Relaxed structures: Fm-3m Al(100) on Pm-3m TmMg(100)

16 cells of Al(100) on 9 of TmMg(100), with [01-1] along [010]; the film is strained by −0.4% and −0.4% in the plane and +0.6% along its normal. The learned potential PET-MAD placed the film on the substrate, for up to three pairs of terminations. DFT then relaxed up to 6 Å on each side of the interface, with the rest of the substrate held and the rest of the film rigid, and the same atoms of each slab alone.

The interface (Al96Mg36Tm36), relaxed in r2SCAN+rVV10:
168
Lattice="11.2083 0 0 0 11.2083 0 0 0 40.32" pbc="T T F"
Mg 1.868 1.868 7.068
Mg 5.604 1.868 7.068
Mg 9.34 1.868 7.068
Mg 1.868 5.604 7.068
Mg 5.604 5.604 7.068
Mg 9.34 5.604 7.068
Mg 1.868 9.341 7.068
Mg 5.604 9.341 7.068
Mg 9.34 9.341 7.068
Tm 3.734 0 9.064
Tm 7.47 0 9.064
Tm 11.207 0 9.064
Tm 3.734 3.736 9.064
Tm 7.47 3.736 9.064
Tm 11.207 3.736 9.064
Tm 3.734 7.472 9.064
Tm 7.47 7.472 9.064
Tm 11.207 7.472 9.064
Mg 1.87 1.868 11.012
Mg 5.606 1.868 11.012
Mg 9.342 1.868 11.012
Mg 1.87 5.604 11.012
Mg 5.606 5.604 11.012
Mg 9.342 5.604 11.012
Mg 1.87 9.34 11.012
Mg 5.606 9.34 11.012
Mg 9.342 9.34 11.012
Tm 0 0 12.923
Tm 3.736 0 12.923
Tm 7.472 0 12.923
Tm 0 3.736 12.923
Tm 3.736 3.736 12.923
Tm 7.472 3.736 12.923
Tm 0 7.472 12.923
Tm 3.736 7.472 12.923
Tm 7.472 7.472 12.923
Mg 1.868 1.868 14.791
Mg 5.604 1.868 14.791
Mg 9.34 1.868 14.791
Mg 1.868 5.604 14.791
Mg 5.604 5.604 14.791
Mg 9.34 5.604 14.791
Mg 1.868 9.34 14.791
Mg 5.604 9.34 14.791
Mg 9.34 9.34 14.791
Tm -0.001 0.025 16.643
Tm -0.001 3.701 16.644
Tm 0 7.472 16.576
Tm 3.757 7.472 16.642
Tm 7.433 7.472 16.643
Tm 3.753 0.022 16.703
Tm 7.438 0.021 16.705
Tm 3.752 3.705 16.704
Tm 7.438 3.706 16.705
Mg 1.831 5.63 18.379
Mg 9.359 5.628 18.358
Mg 1.83 9.305 18.389
Mg 9.361 9.307 18.369
Mg 1.82 1.858 18.604
Mg 9.368 1.858 18.587
Mg 5.585 5.637 18.59
Mg 5.585 9.296 18.598
Mg 5.59 1.86 18.77
Tm 11.177 7.456 20.276
Tm 11.178 3.974 20.428
Tm 7.7 7.457 20.419
Tm 11.177 10.953 20.447
Tm 3.479 3.97 20.539
Tm 7.698 3.972 20.514
Tm 3.475 7.456 20.457
Tm 7.697 10.955 20.526
Tm 3.481 10.958 20.551
Al 1.423 5.959 22.471
Al 9.665 5.959 22.454
Al 1.422 8.924 22.481
Al 9.666 8.925 22.462
Al 9.646 0.455 22.941
Al 1.423 3.203 22.927
Al 9.65 3.203 22.911
Al 6.9 5.949 22.9
Al 6.9 8.928 22.908
Al 1.426 0.455 22.957
Al 4.152 5.942 22.96
Al 4.152 8.934 22.968
Al 6.865 0.475 23.209
Al 4.17 3.171 23.235
Al 6.869 3.177 23.184
Al 4.172 0.479 23.262
Al 11.13 7.433 24.617
Al 11.127 4.685 24.789
Al 2.667 7.431 24.81
Al 8.381 7.432 24.782
Al 11.127 10.179 24.803
Al 11.126 1.833 24.916
Al 8.376 4.681 24.933
Al 5.535 7.431 24.916
Al 8.376 10.182 24.947
Al 8.375 1.833 25.043
Al 2.668 4.681 24.962
Al 2.667 10.18 24.976
Al 2.666 1.834 25.07
Al 5.535 4.681 25.051
Al 5.536 10.18 25.064
Al 5.537 1.834 25.157
Al 1.294 0.401 27.031
Al 9.747 0.401 27.023
Al 1.294 3.256 27.03
Al 9.747 3.256 27.021
Al 1.293 6.053 26.978
Al 4.098 6.053 27.026
Al 6.953 6.052 27.023
Al 9.747 6.053 26.97
Al 1.293 8.807 26.982
Al 4.098 8.808 27.03
Al 6.953 8.808 27.027
Al 9.747 8.807 26.974
Al 4.096 0.4 27.057
Al 6.955 0.399 27.059
Al 4.097 3.258 27.059
Al 6.955 3.258 27.059
Al 2.721 1.827 29.05
Al 5.523 1.827 29.05
Al 8.325 1.827 29.05
Al 11.127 1.827 29.05
Al 2.721 4.629 29.05
Al 5.523 4.629 29.05
Al 8.325 4.629 29.05
Al 11.127 4.629 29.05
Al 2.721 7.431 29.05
Al 5.523 7.431 29.05
Al 8.325 7.431 29.05
Al 11.127 7.431 29.05
Al 2.721 10.233 29.05
Al 5.523 10.233 29.05
Al 8.325 10.233 29.05
Al 11.127 10.233 29.05
Al 1.317 0.425 31.07
Al 4.12 0.425 31.07
Al 6.922 0.425 31.07
Al 9.724 0.425 31.07
Al 1.317 3.227 31.07
Al 4.12 3.227 31.07
Al 6.922 3.227 31.07
Al 9.724 3.227 31.07
Al 1.317 6.029 31.07
Al 4.12 6.029 31.07
Al 6.922 6.029 31.07
Al 9.724 6.029 31.07
Al 1.317 8.831 31.07
Al 4.12 8.831 31.07
Al 6.922 8.831 31.07
Al 9.724 8.831 31.07
Al 2.719 1.824 33.105
Al 5.521 1.824 33.105
Al 8.323 1.824 33.105
Al 11.125 1.824 33.105
Al 2.719 4.626 33.105
Al 5.521 4.626 33.105
Al 8.323 4.626 33.105
Al 11.125 4.626 33.105
Al 2.719 7.428 33.105
Al 5.521 7.428 33.105
Al 8.323 7.428 33.105
Al 11.125 7.428 33.105
Al 2.719 10.23 33.105
Al 5.521 10.23 33.105
Al 8.323 10.23 33.105
Al 11.125 10.23 33.105

The strained slab of Fm-3m Al(100) alone (Al96), relaxed in r2SCAN+rVV10:
96
Lattice="11.2083 0 0 0 11.2083 0 0 0 24" pbc="T T F"
Al 1.293 0.414 6.861
Al 4.095 0.414 6.861
Al 6.897 0.414 6.861
Al 9.7 0.414 6.861
Al 1.293 3.216 6.861
Al 4.095 3.216 6.861
Al 6.897 3.216 6.861
Al 9.7 3.216 6.861
Al 1.293 6.018 6.861
Al 4.095 6.018 6.861
Al 6.897 6.018 6.861
Al 9.7 6.018 6.861
Al 1.293 8.82 6.861
Al 4.095 8.82 6.861
Al 6.897 8.82 6.861
Al 9.7 8.82 6.861
Al 2.694 1.815 8.887
Al 5.497 1.815 8.887
Al 8.299 1.815 8.887
Al 11.101 1.815 8.887
Al 2.694 4.617 8.887
Al 5.497 4.617 8.887
Al 8.299 4.617 8.887
Al 11.101 4.617 8.887
Al 2.694 7.419 8.887
Al 5.497 7.419 8.887
Al 8.299 7.419 8.887
Al 11.101 7.419 8.887
Al 2.694 10.221 8.887
Al 5.497 10.221 8.887
Al 8.299 10.221 8.887
Al 11.101 10.221 8.887
Al 1.294 0.414 10.954
Al 4.096 0.414 10.954
Al 6.898 0.414 10.954
Al 9.7 0.414 10.954
Al 1.294 3.216 10.954
Al 4.096 3.216 10.954
Al 6.898 3.216 10.954
Al 9.7 3.216 10.954
Al 1.294 6.018 10.954
Al 4.096 6.018 10.954
Al 6.898 6.018 10.954
Al 9.7 6.018 10.954
Al 1.294 8.82 10.954
Al 4.096 8.82 10.954
Al 6.898 8.82 10.954
Al 9.7 8.82 10.954
Al 2.695 1.815 13.013
Al 5.497 1.815 13.013
Al 8.299 1.815 13.013
Al 11.101 1.815 13.013
Al 2.695 4.617 13.013
Al 5.497 4.617 13.013
Al 8.299 4.617 13.013
Al 11.101 4.617 13.013
Al 2.695 7.42 13.013
Al 5.497 7.42 13.013
Al 8.299 7.42 13.013
Al 11.101 7.42 13.013
Al 2.695 10.222 13.013
Al 5.497 10.222 13.013
Al 8.299 10.222 13.013
Al 11.101 10.222 13.013
Al 1.292 0.413 15.033
Al 4.094 0.413 15.033
Al 6.896 0.413 15.033
Al 9.698 0.413 15.033
Al 1.292 3.215 15.033
Al 4.094 3.215 15.033
Al 6.896 3.215 15.033
Al 9.698 3.215 15.033
Al 1.292 6.017 15.033
Al 4.094 6.017 15.033
Al 6.896 6.017 15.033
Al 9.698 6.017 15.033
Al 1.292 8.819 15.033
Al 4.094 8.819 15.033
Al 6.896 8.819 15.033
Al 9.698 8.819 15.033
Al 2.693 1.812 17.068
Al 5.495 1.812 17.068
Al 8.297 1.812 17.068
Al 11.099 1.812 17.068
Al 2.693 4.614 17.068
Al 5.495 4.614 17.068
Al 8.297 4.614 17.068
Al 11.099 4.614 17.068
Al 2.693 7.417 17.068
Al 5.495 7.417 17.068
Al 8.297 7.417 17.068
Al 11.099 7.417 17.068
Al 2.693 10.219 17.068
Al 5.495 10.219 17.068
Al 8.297 10.219 17.068
Al 11.099 10.219 17.068

The interface (Al96Mg36Tm36), relaxed in r2SCAN+rVV10:
168
Lattice="11.2083 0 0 0 11.2083 0 0 0 40.32" pbc="T T F"
Tm 3.733 0.002 7.397
Tm 7.469 0.002 7.397
Tm 11.205 0.002 7.397
Tm 3.733 3.739 7.397
Tm 7.469 3.739 7.397
Tm 11.205 3.739 7.397
Tm 3.733 7.475 7.397
Tm 7.469 7.475 7.397
Tm 11.205 7.475 7.397
Mg 1.867 1.871 9.278
Mg 5.603 1.871 9.278
Mg 9.339 1.871 9.278
Mg 1.867 5.608 9.278
Mg 5.603 5.608 9.278
Mg 9.339 5.608 9.278
Mg 1.867 9.344 9.278
Mg 5.603 9.344 9.278
Mg 9.339 9.344 9.278
Tm 3.73 0.002 11.211
Tm 7.466 0.002 11.211
Tm 11.202 0.002 11.211
Tm 3.73 3.738 11.211
Tm 7.466 3.738 11.211
Tm 11.202 3.738 11.211
Tm 3.73 7.474 11.211
Tm 7.466 7.474 11.211
Tm 11.202 7.474 11.211
Mg 1.868 1.868 13.153
Mg 5.604 1.868 13.153
Mg 9.34 1.868 13.153
Mg 1.868 5.604 13.153
Mg 5.604 5.604 13.153
Mg 9.34 5.604 13.153
Mg 1.868 9.34 13.153
Mg 5.604 9.34 13.153
Mg 9.34 9.34 13.153
Tm 0 0 15.021
Tm 3.736 0 15.021
Tm 7.472 0 15.021
Tm 0 3.736 15.021
Tm 3.736 3.736 15.021
Tm 7.472 3.736 15.021
Tm 0 7.472 15.021
Tm 3.736 7.472 15.021
Tm 7.472 7.472 15.021
Mg 1.868 1.869 16.599
Mg 1.869 5.779 16.886
Mg 1.869 9.168 16.885
Mg 5.818 1.869 16.954
Mg 9.128 1.869 16.952
Mg 5.773 5.734 17.157
Mg 9.172 5.734 17.155
Mg 5.773 9.212 17.156
Mg 9.172 9.213 17.154
Tm 0.083 0.074 18.357
Tm 3.654 0.074 18.357
Tm 0.083 3.664 18.357
Tm 3.654 3.664 18.358
Tm 0.057 7.475 19.056
Tm 3.681 7.475 19.059
Tm 7.475 0.051 19.231
Tm 7.475 3.688 19.233
Tm 7.474 7.481 20.283
Mg 1.869 1.87 20.449
Mg 5.022 1.871 20.582
Mg 9.927 1.871 20.583
Mg 1.869 5.079 20.576
Mg 1.869 9.871 20.578
Mg 5 5.053 20.71
Mg 9.948 5.054 20.711
Mg 4.999 9.897 20.711
Mg 9.95 9.896 20.713
Al 0.459 0.452 22.647
Al 3.282 0.452 22.646
Al 0.459 3.292 22.646
Al 3.282 3.292 22.645
Al 6.122 0.435 22.753
Al 8.828 0.435 22.754
Al 6.122 3.306 22.756
Al 8.828 3.306 22.757
Al 0.446 6.12 22.796
Al 3.295 6.12 22.794
Al 0.447 8.833 22.798
Al 3.295 8.833 22.795
Al 6.137 6.14 22.913
Al 8.812 6.141 22.913
Al 6.137 8.813 22.914
Al 8.812 8.813 22.915
Al 1.871 1.873 24.685
Al 4.661 1.872 24.707
Al 10.29 1.872 24.708
Al 1.871 4.659 24.731
Al 1.871 10.295 24.732
Al 7.475 1.872 24.77
Al 4.655 4.651 24.752
Al 7.475 4.676 24.835
Al 10.295 4.651 24.753
Al 1.871 7.477 24.799
Al 4.678 7.476 24.844
Al 10.271 7.476 24.845
Al 4.655 10.303 24.753
Al 7.475 10.278 24.836
Al 10.295 10.303 24.754
Al 7.475 7.477 24.972
Al 0.472 0.477 26.857
Al 3.271 0.477 26.857
Al 6.062 0.483 26.868
Al 8.889 0.484 26.868
Al 0.472 3.269 26.857
Al 3.271 3.269 26.857
Al 6.062 3.262 26.868
Al 8.889 3.262 26.868
Al 0.481 6.062 26.875
Al 3.262 6.062 26.875
Al 6.066 6.065 26.905
Al 8.884 6.065 26.905
Al 0.481 8.892 26.875
Al 3.262 8.892 26.875
Al 6.066 8.889 26.905
Al 8.884 8.889 26.905
Al 1.871 1.873 28.895
Al 4.673 1.873 28.895
Al 7.475 1.873 28.895
Al 10.277 1.873 28.895
Al 1.871 4.675 28.895
Al 4.673 4.675 28.895
Al 7.475 4.675 28.895
Al 10.277 4.675 28.895
Al 1.871 7.477 28.895
Al 4.673 7.477 28.895
Al 7.475 7.477 28.895
Al 10.277 7.477 28.895
Al 1.871 10.279 28.895
Al 4.673 10.279 28.895
Al 7.475 10.279 28.895
Al 10.277 10.279 28.895
Al 0.468 0.47 30.915
Al 3.27 0.47 30.915
Al 6.072 0.47 30.915
Al 8.874 0.47 30.915
Al 0.468 3.272 30.915
Al 3.27 3.272 30.915
Al 6.072 3.272 30.915
Al 8.874 3.272 30.915
Al 0.468 6.075 30.915
Al 3.27 6.075 30.915
Al 6.072 6.075 30.915
Al 8.874 6.075 30.915
Al 0.468 8.877 30.915
Al 3.27 8.877 30.915
Al 6.072 8.877 30.915
Al 8.874 8.877 30.915
Al 1.869 1.87 32.95
Al 4.671 1.87 32.95
Al 7.474 1.87 32.95
Al 10.276 1.87 32.95
Al 1.869 4.672 32.95
Al 4.671 4.672 32.95
Al 7.474 4.672 32.95
Al 10.276 4.672 32.95
Al 1.869 7.474 32.95
Al 4.671 7.474 32.95
Al 7.474 7.474 32.95
Al 10.276 7.474 32.95
Al 1.869 10.276 32.95
Al 4.671 10.276 32.95
Al 7.474 10.276 32.95
Al 10.276 10.276 32.95
